Relaxed crystal structures

CdAl4P4S (R3m), relaxed in r2SCAN:
{"group": "R3m", "cell": {"a": 3.9, "c": 48.439}, "sites": [["Cd", "3a", 0, 0, 0], ["Al", "3a", 0, 0, 0.2012], ["Al", "3a", 0, 0, 0.4047], ["Al", "3a", 0, 0, 0.5996], ["Al", "3a", 0, 0, 0.8029], ["P", "3a", 0, 0, 0.1521], ["P", "3a", 0, 0, 0.5504], ["P", "3a", 0, 0, 0.7537], ["P", "3a", 0, 0, 0.9485], ["S", "3a", 0, 0, 0.3579]]}

CdGa4ON4 (R3m), relaxed in r2SCAN:
{"group": "R3m", "cell": {"a": 3.219, "c": 40.58}, "sites": [["Cd", "3a", 0, 0, 0], ["Ga", "3a", 0, 0, 0.7411], ["Ga", "3a", 0, 0, 0.1377], ["Ga", "3a", 0, 0, 0.8681], ["Ga", "3a", 0, 0, 0.2651], ["N", "3a", 0, 0, 0.0893], ["N", "3a", 0, 0, 0.8196], ["N", "3a", 0, 0, 0.2166], ["N", "3a", 0, 0, 0.9466], ["O", "3a", 0, 0, 0.6951]]}

CdGa4ON4 (P63mc), relaxed in r2SCAN:
{"group": "P6_3mc", "cell": {"a": 3.219, "c": 27.049}, "sites": [["Cd", "2b", "1/3", "2/3", 0], ["Ga", "2b", "1/3", "2/3", 0.6117], ["Ga", "2b", "1/3", "2/3", 0.2066], ["Ga", "2b", "1/3", "2/3", 0.8021], ["Ga", "2b", "1/3", "2/3", 0.3976], ["N", "2b", "1/3", "2/3", 0.1339], ["N", "2b", "1/3", "2/3", 0.7295], ["N", "2b", "1/3", "2/3", 0.3248], ["N", "2b", "1/3", "2/3", 0.9199], ["O", "2b", "1/3", "2/3", 0.5427]]}

CdGa4ON4 (Cmc21), relaxed in r2SCAN:
{"group": "Cmc2_1", "cell": {"a": 3.218, "b": 28.88, "c": 5.232}, "sites": [["Cd", "4a", 0, 0.7276, 0.495], ["Ga", "4a", 0, 0.5314, 0.5082], ["Ga", "4a", 0, 0.0636, 0.0088], ["Ga", "4a", 0, 0.1263, 0.5083], ["Ga", "4a", 0, 0.6576, 0.0131], ["N", "4a", 0, 0.5325, 0.884], ["N", "4a", 0, 0.0624, 0.384], ["N", "4a", 0, 0.1278, 0.8826], ["N", "4a", 0, 0.6557, 0.3812], ["O", "4a", 0, 0.7214, 0.9274]]}

CdGa4ON4 (R3m), no spin, relaxed in r2SCAN:
{"group": "R3m", "cell": {"a": 3.21, "c": 39.912}, "sites": [["Cd", "3a", 0, 0, 0], ["Ga", "3a", 0, 0, 0.409], ["Ga", "3a", 0, 0, 0.1401], ["Ga", "3a", 0, 0, 0.5384], ["Ga", "3a", 0, 0, 0.2698], ["N", "3a", 0, 0, 0.0912], ["N", "3a", 0, 0, 0.4895], ["N", "3a", 0, 0, 0.2209], ["N", "3a", 0, 0, 0.6207], ["O", "3a", 0, 0, 0.3625]]}

CdGa4ON4 (P3m1), no spin, relaxed in r2SCAN:
{"group": "P3m1", "cell": {"a": 3.219, "c": 27.078}, "sites": [["Cd", "1b", "1/3", "2/3", 0], ["Cd", "1c", "2/3", "1/3", 0.1194], ["O", "1c", "2/3", "1/3", 0.0425], ["O", "1b", "1/3", "2/3", 0.1617], ["Ga", "1b", "1/3", "2/3", 0.2307], ["Ga", "1c", "2/3", "1/3", 0.3255], ["Ga", "1b", "1/3", "2/3", 0.4208], ["Ga", "1c", "2/3", "1/3", 0.5161], ["Ga", "1b", "1/3", "2/3", 0.6115], ["Ga", "1c", "2/3", "1/3", 0.7069], ["Ga", "1b", "1/3", "2/3", 0.8023], ["Ga", "1c", "2/3", "1/3", 0.8977], ["N", "1c", "2/3", "1/3", 0.2529], ["N", "1b", "1/3", "2/3", 0.3483], ["N", "1c", "2/3", "1/3", 0.4436], ["N", "1b", "1/3", "2/3", 0.5389], ["N", "1c", "2/3", "1/3", 0.6343], ["N", "1b", "1/3", "2/3", 0.7296], ["N", "1c", "2/3", "1/3", 0.8249], ["N", "1b", "1/3", "2/3", 0.9198]]}

CdGa4ON4 (P3m1), relaxed in r2SCAN:
{"group": "P3m1", "cell": {"a": 3.22, "c": 27.051}, "sites": [["Cd", "1b", "1/3", "2/3", 0], ["Cd", "1b", "1/3", "2/3", 0.2135], ["O", "1c", "2/3", "1/3", 0.0426], ["O", "1c", "2/3", "1/3", 0.2563], ["Ga", "1c", "2/3", "1/3", 0.1118], ["Ga", "1c", "2/3", "1/3", 0.3253], ["Ga", "1b", "1/3", "2/3", 0.4202], ["Ga", "1c", "2/3", "1/3", 0.5157], ["Ga", "1b", "1/3", "2/3", 0.6112], ["Ga", "1c", "2/3", "1/3", 0.7067], ["Ga", "1b", "1/3", "2/3", 0.8021], ["Ga", "1c", "2/3", "1/3", 0.8977], ["N", "1b", "1/3", "2/3", 0.1334], ["N", "1b", "1/3", "2/3", 0.3475], ["N", "1c", "2/3", "1/3", 0.4431], ["N", "1b", "1/3", "2/3", 0.5386], ["N", "1c", "2/3", "1/3", 0.634], ["N", "1b", "1/3", "2/3", 0.7295], ["N", "1c", "2/3", "1/3", 0.8249], ["N", "1b", "1/3", "2/3", 0.9198]]}

CdGa4ON4 (Imm2), no spin, relaxed in r2SCAN:
{"group": "Imm2", "cell": {"a": 3.213, "b": 16.342, "c": 4.642}, "sites": [["Cd", "2a", 0, 0, 0.967], ["O", "2b", 0, 0.5, 0.8056], ["Ga", "4d", 0, 0.6072, 0.9871], ["Ga", "4d", 0, 0.2031, 0.974], ["N", "4d", 0, 0.1116, 0.7129], ["N", "4d", 0, 0.6992, 0.718]]}

CdGa4ON4 (P3m1), no spin, relaxed in r2SCAN:
{"group": "P3m1", "cell": {"a": 3.213, "c": 26.747}, "sites": [["Cd", "1a", 0, 0, 0], ["Cd", "1c", "2/3", "1/3", 0.1068], ["O", "1b", "1/3", "2/3", 0.0472], ["O", "1a", 0, 0, 0.15], ["Ga", "1a", 0, 0, 0.2193], ["Ga", "1c", "2/3", "1/3", 0.3155], ["Ga", "1a", 0, 0, 0.4123], ["Ga", "1c", "2/3", "1/3", 0.509], ["Ga", "1a", 0, 0, 0.6059], ["Ga", "1c", "2/3", "1/3", 0.7026], ["Ga", "1a", 0, 0, 0.7993], ["Ga", "1c", "2/3", "1/3", 0.8962], ["N", "1c", "2/3", "1/3", 0.2425], ["N", "1a", 0, 0, 0.3393], ["N", "1c", "2/3", "1/3", 0.436], ["N", "1a", 0, 0, 0.5328], ["N", "1c", "2/3", "1/3", 0.6296], ["N", "1a", 0, 0, 0.7263], ["N", "1c", "2/3", "1/3", 0.8229], ["N", "1a", 0, 0, 0.9191]]}

CdGa4ON4 (R3m), relaxed in r2SCAN:
{"group": "R3m", "cell": {"a": 3.21, "c": 80.267}, "sites": [["Cd", "3a", 0, 0, 0], ["Cd", "3a", 0, 0, 0.7022], ["O", "3a", 0, 0, 0.3491], ["O", "3a", 0, 0, 0.0499], ["Ga", "3a", 0, 0, 0.073], ["Ga", "3a", 0, 0, 0.7718], ["Ga", "3a", 0, 0, 0.1373], ["Ga", "3a", 0, 0, 0.8363], ["Ga", "3a", 0, 0, 0.5353], ["Ga", "3a", 0, 0, 0.2342], ["Ga", "3a", 0, 0, 0.9331], ["Ga", "3a", 0, 0, 0.2988], ["N", "3a", 0, 0, 0.7474], ["N", "3a", 0, 0, 0.1131], ["N", "3a", 0, 0, 0.812], ["N", "3a", 0, 0, 0.511], ["N", "3a", 0, 0, 0.2099], ["N", "3a", 0, 0, 0.9088], ["N", "3a", 0, 0, 0.2744], ["N", "3a", 0, 0, 0.9731]]}

CdGa4ON4 (R3m), no spin, relaxed in r2SCAN:
{"group": "R3m", "cell": {"a": 3.213, "c": 120.936}, "sites": [["Cd", "3a", 0, 0, 0], ["Cd", "3a", 0, 0, 0.6903], ["Cd", "3a", 0, 0, 0.738], ["O", "3a", 0, 0, 0.3437], ["O", "3a", 0, 0, 0.0331], ["O", "3a", 0, 0, 0.081], ["Ga", "3a", 0, 0, 0.0485], ["Ga", "3a", 0, 0, 0.0964], ["Ga", "3a", 0, 0, 0.7843], ["Ga", "3a", 0, 0, 0.1391], ["Ga", "3a", 0, 0, 0.8272], ["Ga", "3a", 0, 0, 0.5152], ["Ga", "3a", 0, 0, 0.2033], ["Ga", "3a", 0, 0, 0.8914], ["Ga", "3a", 0, 0, 0.5795], ["Ga", "3a", 0, 0, 0.2676], ["Ga", "3a", 0, 0, 0.9556], ["Ga", "3a", 0, 0, 0.3104], ["N", "3a", 0, 0, 0.7202], ["N", "3a", 0, 0, 0.7682], ["N", "3a", 0, 0, 0.1229], ["N", "3a", 0, 0, 0.811], ["N", "3a", 0, 0, 0.4991], ["N", "3a", 0, 0, 0.1872], ["N", "3a", 0, 0, 0.8752], ["N", "3a", 0, 0, 0.5633], ["N", "3a", 0, 0, 0.2514], ["N", "3a", 0, 0, 0.9395], ["N", "3a", 0, 0, 0.2942], ["N", "3a", 0, 0, 0.9821]]}

CdGa4ON4 (R3m), relaxed in r2SCANh:
{"group": "R3m", "cell": {"a": 3.208, "c": 40.409}, "sites": [["Cd", "3a", 0, 0, 0], ["Ga", "3a", 0, 0, 0.7411], ["Ga", "3a", 0, 0, 0.1377], ["Ga", "3a", 0, 0, 0.868], ["Ga", "3a", 0, 0, 0.2649], ["N", "3a", 0, 0, 0.0892], ["N", "3a", 0, 0, 0.8195], ["N", "3a", 0, 0, 0.2164], ["N", "3a", 0, 0, 0.9464], ["O", "3a", 0, 0, 0.6951]]}

CdGa4ON4 (R3m), relaxed in r2SCANh:
{"group": "R3m", "cell": {"a": 3.198, "c": 80.169}, "sites": [["Cd", "3a", 0, 0, 0], ["Cd", "3a", 0, 0, 0.0365], ["O", "3a", 0, 0, 0.3493], ["O", "3a", 0, 0, 0.7175], ["Ga", "3a", 0, 0, 0.7406], ["Ga", "3a", 0, 0, 0.1059], ["Ga", "3a", 0, 0, 0.8047], ["Ga", "3a", 0, 0, 0.1702], ["Ga", "3a", 0, 0, 0.869], ["Ga", "3a", 0, 0, 0.2345], ["Ga", "3a", 0, 0, 0.9333], ["Ga", "3a", 0, 0, 0.2988], ["N", "3a", 0, 0, 0.0816], ["N", "3a", 0, 0, 0.7804], ["N", "3a", 0, 0, 0.1459], ["N", "3a", 0, 0, 0.8447], ["N", "3a", 0, 0, 0.2102], ["N", "3a", 0, 0, 0.909], ["N", "3a", 0, 0, 0.2745], ["N", "3a", 0, 0, 0.9731]]}
